Relaxed structures: P21/m MoTe2(001) on F-43m ZnTe(100)

5 cells of MoTe2(001) on 6 of ZnTe(100), with [100] along [001]; the film is strained by +4.4% and −3.9% in the plane and −0.3% along its normal. The learned potential PET-MAD placed the film on the substrate, for up to three pairs of terminations. DFT then relaxed up to 6 Å on each side of the interface, with the rest of the substrate held and the rest of the film rigid, and the same atoms of each slab alone.

The interface (20 Mo, 76 Te and 36 Zn atoms), relaxed in r2SCAN+rVV10:
132
Lattice="4.303 4.303 0 -12.909 12.909 0 0 0 43.2" pbc="T T F"
Zn -0.003 0.005 6.851
Te 0.002 2.439 6.899
Zn -4.306 4.308 6.851
Te 0.004 6.177 6.895
Te -4.301 6.742 6.899
Zn -8.609 8.611 6.851
Te -4.299 10.48 6.895
Te -8.604 11.045 6.899
Te -8.602 14.783 6.895
Zn -2.15 2.154 8.49
Zn -6.453 6.457 8.49
Zn -2.148 6.455 8.488
Zn -10.756 10.76 8.49
Zn -6.45 10.758 8.488
Zn -10.754 15.061 8.488
Te -2.165 4.304 10.025
Te 2.165 4.303 10.025
Te -6.468 8.607 10.025
Te -2.138 8.606 10.025
Te -10.771 12.911 10.025
Te -6.441 12.909 10.025
Zn 0 0 11.55
Zn -4.303 4.303 11.55
Zn 0 4.303 11.55
Zn -8.606 8.606 11.55
Zn -4.303 8.606 11.55
Zn -8.606 12.909 11.55
Te 0 2.151 13.071
Te -4.303 6.455 13.071
Te 0 6.455 13.071
Te -8.606 10.758 13.071
Te -4.303 10.758 13.071
Te -8.606 15.06 13.071
Zn -2.151 2.151 14.593
Zn 2.151 2.151 14.593
Zn -6.455 6.454 14.593
Zn -2.151 6.454 14.593
Zn -10.758 10.758 14.593
Zn -6.455 10.757 14.593
Te -2.151 4.303 16.114
Te 2.152 4.303 16.114
Te -6.455 8.606 16.114
Te -2.151 8.606 16.114
Te -10.758 12.909 16.114
Te -6.455 12.909 16.114
Zn 0 0 17.636
Zn -4.303 4.303 17.636
Zn 0 4.303 17.636
Zn -8.606 8.606 17.636
Zn -4.303 8.606 17.636
Zn -8.606 12.909 17.636
Te 0.052 6.449 19.139
Te -4.278 6.468 19.148
Te -4.303 10.743 19.148
Te -8.633 10.766 19.136
Te 0.004 2.147 19.155
Te -8.588 15.065 19.155
Zn -2.091 6.461 20.642
Zn -6.49 10.767 20.641
Zn 2.162 2.162 20.664
Zn 2.181 6.422 20.725
Zn -6.438 6.453 20.663
Zn -10.759 10.794 20.719
Te -2.31 4.327 22.183
Te -6.721 8.608 22.212
Te -1.854 8.604 22.225
Te -6.215 12.897 22.183
Te 2.316 4.258 22.266
Te -10.863 12.961 22.258
Zn -4.288 8.632 22.581
Zn -0.021 4.357 23.234
Zn -8.514 12.827 23.193
Te -1.042 1.319 25.473
Te -3.747 3.842 25.471
Te -6.255 6.443 25.48
Te -8.835 9.03 25.468
Te -11.494 11.553 25.455
Te -0.191 4.747 26.049
Te -2.813 7.343 26.046
Te -8 12.507 26.02
Te -10.542 15.084 26.043
Te -5.352 9.909 26.052
Mo 1.523 6.477 27.377
Mo -1.087 9.053 27.419
Mo -3.647 11.645 27.396
Mo -6.26 14.219 27.381
Mo -8.818 16.79 27.397
Mo -2.563 5.006 27.603
Mo -5.127 7.577 27.646
Mo -7.708 10.161 27.617
Mo -10.326 12.746 27.599
Mo 0.057 2.404 27.652
Te -5.991 11.889 28.945
Te 1.767 4.149 28.963
Te -0.826 6.712 28.954
Te -3.405 9.311 28.977
Te -8.586 14.45 28.961
Te -1.663 3.313 29.541
Te -9.413 11.053 29.533
Te -4.223 5.89 29.57
Te -6.828 8.48 29.565
Te -11.981 13.624 29.571
Te 0.558 5.519 32.511
Te -2.024 8.101 32.511
Te -4.605 10.683 32.511
Te -7.187 13.264 32.511
Te -9.769 15.846 32.511
Te -0.324 2.047 33.102
Te -2.905 4.629 33.102
Te -5.487 7.211 33.102
Te -8.069 9.793 33.102
Te -10.651 12.374 33.102
Mo 2.257 4.633 34.453
Mo -0.324 7.215 34.453
Mo -2.906 9.797 34.453
Mo -5.488 12.378 34.453
Mo -8.07 14.96 34.453
Mo -0.565 4.378 34.67
Mo -3.147 6.96 34.67
Mo -5.729 9.541 34.67
Mo -8.311 12.123 34.67
Mo -10.893 14.705 34.67
Te -2.29 2.654 36.051
Te -4.872 5.235 36.051
Te -7.454 7.817 36.051
Te -10.036 10.399 36.051
Te -12.617 12.981 36.051
Te 1.133 3.495 36.617
Te -1.449 6.077 36.617
Te -4.031 8.659 36.617
Te -6.613 11.241 36.617
Te -9.195 13.823 36.617

The strained slab of P21/m MoTe2(001) alone (20 Mo and 40 Te atoms), relaxed in r2SCAN+rVV10:
60
Lattice="4.303 4.303 0 -12.909 12.909 0 0 0 25.6" pbc="T T F"
Te 3.078 5.419 7.177
Te 0.499 7.999 7.183
Te -2.077 10.589 7.175
Te -4.664 13.161 7.178
Te -7.251 15.752 7.18
Te -0.337 4.58 7.766
Te -2.917 7.166 7.76
Te -5.498 9.747 7.763
Te -8.084 12.33 7.762
Te -10.667 14.914 7.759
Mo 1.394 6.302 9.11
Mo -1.2 8.893 9.106
Mo -3.765 11.468 9.105
Mo -6.355 14.057 9.101
Mo -8.947 16.642 9.111
Mo -0.086 2.246 9.347
Mo -2.672 4.833 9.349
Mo -5.248 7.418 9.346
Mo -7.83 9.989 9.345
Mo -10.425 12.587 9.348
Te 1.636 3.977 10.679
Te -0.946 6.56 10.671
Te -3.527 9.143 10.675
Te -6.106 11.723 10.663
Te -8.692 14.305 10.674
Te -1.784 3.135 11.279
Te -4.368 5.716 11.278
Te -6.942 8.305 11.276
Te -9.531 10.881 11.272
Te -12.112 13.466 11.284
Te 0.32 5.25 14.233
Te -2.262 7.832 14.233
Te -4.844 10.414 14.233
Te -7.426 12.995 14.233
Te -10.007 15.577 14.233
Te -0.562 1.778 14.825
Te -3.144 4.36 14.825
Te -5.725 6.942 14.825
Te -8.307 9.523 14.825
Te -10.889 12.105 14.825
Mo 2.019 4.364 16.176
Mo -0.563 6.946 16.176
Mo -3.145 9.527 16.176
Mo -5.726 12.109 16.176
Mo -8.308 14.691 16.176
Mo -0.804 4.109 16.393
Mo -3.386 6.691 16.393
Mo -5.967 9.272 16.393
Mo -8.549 11.854 16.393
Mo -11.131 14.436 16.393
Te 1.774 6.688 17.773
Te -0.807 9.269 17.773
Te -3.389 11.851 17.773
Te -5.971 14.433 17.773
Te -8.553 17.015 17.773
Te 0.894 3.226 18.34
Te -1.688 5.808 18.34
Te -4.269 8.39 18.34
Te -6.851 10.972 18.34
Te -9.433 13.553 18.34

The interface (20 Mo, 76 Te and 36 Zn atoms), relaxed in r2SCAN+rVV10:
132
Lattice="4.303 4.303 0 -12.909 12.909 0 0 0 43.2" pbc="T T F"
Zn -0.003 0.005 6.856
Te 0.002 2.439 6.904
Zn -4.306 4.308 6.856
Te 0.004 6.177 6.9
Te -4.301 6.742 6.904
Zn -8.609 8.611 6.856
Te -4.299 10.48 6.9
Te -8.604 11.045 6.904
Te -8.602 14.783 6.9
Zn -2.15 2.154 8.495
Zn -6.453 6.457 8.495
Zn -2.148 6.455 8.493
Zn -10.756 10.76 8.495
Zn -6.45 10.758 8.493
Zn -10.754 15.061 8.493
Te -2.165 4.304 10.031
Te 2.165 4.303 10.031
Te -6.468 8.607 10.031
Te -2.138 8.606 10.031
Te -10.771 12.911 10.031
Te -6.441 12.909 10.031
Zn 0 0 11.556
Zn -4.303 4.303 11.556
Zn 0 4.303 11.556
Zn -8.606 8.606 11.556
Zn -4.303 8.606 11.556
Zn -8.606 12.909 11.556
Te 0 2.151 13.077
Te -4.303 6.455 13.077
Te 0 6.455 13.077
Te -8.606 10.758 13.077
Te -4.303 10.758 13.077
Te -8.606 15.06 13.077
Zn -2.151 2.151 14.599
Zn 2.151 2.151 14.599
Zn -6.455 6.454 14.599
Zn -2.151 6.454 14.599
Zn -10.758 10.758 14.599
Zn -6.455 10.757 14.599
Te -2.151 4.303 16.12
Te 2.152 4.303 16.12
Te -6.455 8.606 16.12
Te -2.151 8.606 16.12
Te -10.758 12.909 16.12
Te -6.455 12.909 16.12
Zn 0 0 17.641
Zn -4.303 4.303 17.641
Zn 0 4.303 17.641
Zn -8.606 8.606 17.641
Zn -4.303 8.606 17.641
Zn -8.606 12.909 17.641
Te -0.054 2.159 19.142
Te -4.271 10.751 19.148
Te -4.312 6.452 19.165
Te -0.003 6.462 19.165
Te -8.6 10.773 19.157
Te -8.626 15.05 19.155
Zn 2.085 2.159 20.643
Zn -2.179 2.184 20.735
Zn -2.157 6.47 20.683
Zn -2.139 10.729 20.729
Zn -10.766 10.771 20.672
Zn -6.415 10.759 20.658
Te 2.317 4.278 22.196
Te -6.695 8.624 22.198
Te -11.054 12.927 22.234
Te -6.177 12.921 22.232
Te -2.312 4.357 22.263
Te -2.018 8.577 22.289
Zn -8.615 12.925 22.507
Zn 0.022 4.281 23.234
Zn -4.383 8.722 23.17
Te -0.573 0.599 25.483
Te -5.743 5.791 25.477
Te 1.022 7.417 25.492
Te -4.088 12.628 25.489
Te -6.666 15.197 25.501
Te -4.925 9.148 26.036
Te 0.176 3.992 26.064
Te -2.384 6.566 26.059
Te -7.568 11.74 26.079
Te -10.107 14.309 26.061
Mo -1.538 2.261 27.395
Mo -4.103 4.851 27.414
Mo -6.672 7.44 27.401
Mo -9.275 10.006 27.424
Mo -11.841 12.599 27.428
Mo 2.547 3.736 27.617
Mo -2.602 8.904 27.621
Mo -5.218 11.496 27.641
Mo -0.073 6.328 27.67
Mo -7.794 14.071 27.67
Te 0.811 2.028 28.967
Te -1.786 4.585 28.985
Te -4.341 7.195 28.972
Te -6.93 9.761 28.972
Te -9.521 12.34 28.995
Te 1.649 5.425 29.56
Te -0.94 8.026 29.588
Te -3.509 10.597 29.553
Te -6.095 13.172 29.593
Te -8.698 15.767 29.583
Te -0.507 3.305 32.547
Te -3.088 5.887 32.547
Te -5.67 8.469 32.547
Te -8.252 11.051 32.547
Te -10.834 13.633 32.547
Te 2.953 4.186 33.139
Te 0.371 6.768 33.139
Te -2.211 9.35 33.139
Te -4.793 11.931 33.139
Te -7.375 14.513 33.139
Mo 0.376 1.604 34.486
Mo -2.206 4.186 34.486
Mo -4.788 6.767 34.486
Mo -7.37 9.349 34.486
Mo -9.952 11.931 34.486
Mo 0.624 4.437 34.709
Mo -1.958 7.019 34.709
Mo -4.539 9.601 34.709
Mo -7.121 12.183 34.709
Mo -9.703 14.764 34.709
Te 2.346 6.158 36.082
Te -0.236 8.74 36.082
Te -2.818 11.322 36.082
Te -5.399 13.904 36.082
Te -7.981 16.486 36.082
Te 1.503 2.735 36.656
Te -1.079 5.317 36.656
Te -3.661 7.899 36.656
Te -6.243 10.48 36.656
Te -8.824 13.062 36.656

The strained slab of P21/m MoTe2(001) alone (20 Mo and 40 Te atoms), relaxed in r2SCAN+rVV10:
60
Lattice="4.303 4.303 0 -12.909 12.909 0 0 0 25.6" pbc="T T F"
Te 3.464 4.623 7.178
Te 0.885 7.212 7.163
Te -1.699 9.789 7.174
Te -4.283 12.368 7.172
Te -6.861 14.959 7.179
Te -2.588 6.322 7.748
Te -0.003 3.74 7.752
Te -5.17 8.903 7.757
Te -7.752 11.489 7.754
Te -10.332 14.065 7.766
Mo -1.736 2.022 9.097
Mo -4.305 4.59 9.101
Mo -6.896 7.181 9.101
Mo -9.471 9.761 9.101
Mo -12.056 12.34 9.109
Mo 2.333 3.49 9.345
Mo -0.26 6.08 9.332
Mo -2.83 8.649 9.338
Mo -5.421 11.237 9.339
Mo -7.992 13.817 9.345
Te 0.602 1.768 10.671
Te -1.978 4.352 10.668
Te -4.56 6.926 10.664
Te -7.138 9.511 10.669
Te -9.722 12.091 10.668
Te 1.437 5.191 11.266
Te -1.143 7.765 11.272
Te -3.725 10.344 11.269
Te -6.299 12.933 11.274
Te -8.89 15.506 11.276
Te -0.823 2.918 14.23
Te -3.405 5.5 14.23
Te -5.987 8.081 14.23
Te -8.569 10.663 14.23
Te -11.15 13.245 14.23
Te 2.636 3.799 14.821
Te 0.054 6.38 14.821
Te -2.528 8.962 14.821
Te -5.109 11.544 14.821
Te -7.691 14.126 14.821
Mo 0.059 1.216 16.169
Mo -2.523 3.798 16.169
Mo -5.104 6.38 16.169
Mo -7.686 8.962 16.169
Mo -10.268 11.543 16.169
Mo 0.308 4.05 16.391
Mo -2.274 6.631 16.391
Mo -4.856 9.213 16.391
Mo -7.438 11.795 16.391
Mo -10.019 14.377 16.391
Te 2.029 5.771 17.765
Te -0.552 8.353 17.765
Te -3.134 10.934 17.765
Te -5.716 13.516 17.765
Te -8.298 16.098 17.765
Te 1.186 2.348 18.339
Te -1.396 4.929 18.339
Te -3.977 7.511 18.339
Te -6.559 10.093 18.339
Te -9.141 12.675 18.339

The interface (20 Mo, 76 Te and 36 Zn atoms), relaxed in r2SCAN+rVV10:
132
Lattice="4.303 4.303 0 -12.909 12.909 0 0 0 46.08" pbc="T T F"
Te 0.005 6.438 6.762
Te -4.298 10.741 6.762
Te -8.601 15.044 6.762
Zn -1.569 6.461 8.689
Zn 1.576 6.464 8.694
Zn -5.872 10.764 8.689
Zn -2.727 10.767 8.694
Zn -10.175 15.067 8.689
Zn -7.03 15.07 8.694
Te -2.152 4.312 10.085
Te 2.153 4.307 10.082
Te -6.455 8.615 10.085
Te -2.15 8.61 10.082
Te -10.758 12.918 10.085
Te -6.453 12.913 10.082
Zn 0 0.021 11.623
Zn -4.303 4.324 11.623
Zn 0.001 4.281 11.62
Zn -8.606 8.627 11.623
Zn -4.302 8.584 11.62
Zn -8.605 12.887 11.62
Te 0 2.151 13.134
Te -4.303 6.455 13.134
Te 0 6.455 13.134
Te -8.606 10.758 13.134
Te -4.303 10.758 13.134
Te -8.606 15.06 13.134
Zn -2.151 2.151 14.656
Zn 2.151 2.151 14.656
Zn -6.455 6.454 14.656
Zn -2.151 6.454 14.656
Zn -10.758 10.758 14.656
Zn -6.455 10.757 14.656
Te -2.151 4.303 16.177
Te 2.152 4.303 16.177
Te -6.455 8.606 16.177
Te -2.151 8.606 16.177
Te -10.758 12.909 16.177
Te -6.455 12.909 16.177
Zn 0 0 17.698
Zn -4.303 4.303 17.698
Zn 0 4.303 17.698
Zn -8.606 8.606 17.698
Zn -4.303 8.606 17.698
Zn -8.606 12.909 17.698
Te 0 2.151 19.22
Te -4.303 6.455 19.22
Te 0 6.455 19.22
Te -8.606 10.758 19.22
Te -4.303 10.758 19.22
Te -8.606 15.06 19.22
Zn -2.131 6.454 20.735
Zn 2.129 6.453 20.732
Zn -6.431 10.759 20.74
Zn -2.173 10.753 20.737
Zn -10.735 15.06 20.732
Zn -6.474 15.055 20.729
Te -2.157 4.299 22.268
Te 2.141 4.3 22.264
Te -6.465 8.604 22.269
Te -2.162 8.599 22.276
Te -10.766 12.904 22.259
Te -6.457 12.917 22.275
Zn -0.012 0.609 23.64
Zn -0.009 3.683 23.651
Zn -4.307 4.887 23.665
Zn -4.321 8.019 23.672
Zn -8.615 9.209 23.673
Zn -8.626 12.318 23.651
Te 0.03 2.138 25.606
Te -4.348 6.448 25.608
Te -8.488 10.777 25.606
Te 0.781 5.747 28.518
Te -1.794 8.326 28.502
Te -4.378 10.909 28.517
Te -6.962 13.493 28.509
Te -9.538 16.075 28.508
Te -2.677 4.862 29.096
Te -5.264 7.453 29.126
Te -10.425 12.615 29.083
Te -0.099 2.283 29.176
Te -7.839 10.021 29.151
Mo -0.11 7.451 30.445
Mo -2.673 10.008 30.441
Mo -7.842 15.187 30.442
Mo 2.476 4.849 30.45
Mo -5.276 12.607 30.451
Mo -0.362 4.636 30.697
Mo -2.921 7.186 30.676
Mo -5.503 9.781 30.699
Mo -8.101 12.368 30.681
Mo -10.656 14.928 30.687
Te -2.082 2.89 32.01
Te -4.651 5.472 32.008
Te -7.238 8.045 32.006
Te -9.82 10.636 32.013
Te -12.397 13.208 32.007
Te 1.347 3.725 32.617
Te -1.24 6.318 32.624
Te -3.804 8.884 32.615
Te -6.403 11.477 32.622
Te -8.971 14.054 32.62
Te -0.853 1.529 35.564
Te -3.435 4.11 35.564
Te -6.017 6.692 35.564
Te -8.599 9.274 35.564
Te -11.18 11.856 35.564
Te 0.027 4.988 36.155
Te -2.554 7.57 36.155
Te -5.136 10.151 36.155
Te -7.718 12.733 36.155
Te -10.3 15.315 36.155
Mo 1.748 6.714 37.502
Mo -0.834 9.296 37.502
Mo -3.415 11.877 37.502
Mo -5.997 14.459 37.502
Mo -8.579 17.041 37.502
Mo 0.279 2.66 37.725
Mo -2.303 5.242 37.725
Mo -4.885 7.823 37.725
Mo -7.467 10.405 37.725
Mo -10.049 12.987 37.725
Te 2 4.381 39.099
Te -0.582 6.963 39.099
Te -3.164 9.545 39.099
Te -5.746 12.127 39.099
Te -8.327 14.708 39.099
Te -1.423 3.538 39.673
Te -4.005 6.12 39.673
Te -6.587 8.702 39.673
Te -9.169 11.283 39.673
Te -11.751 13.865 39.673
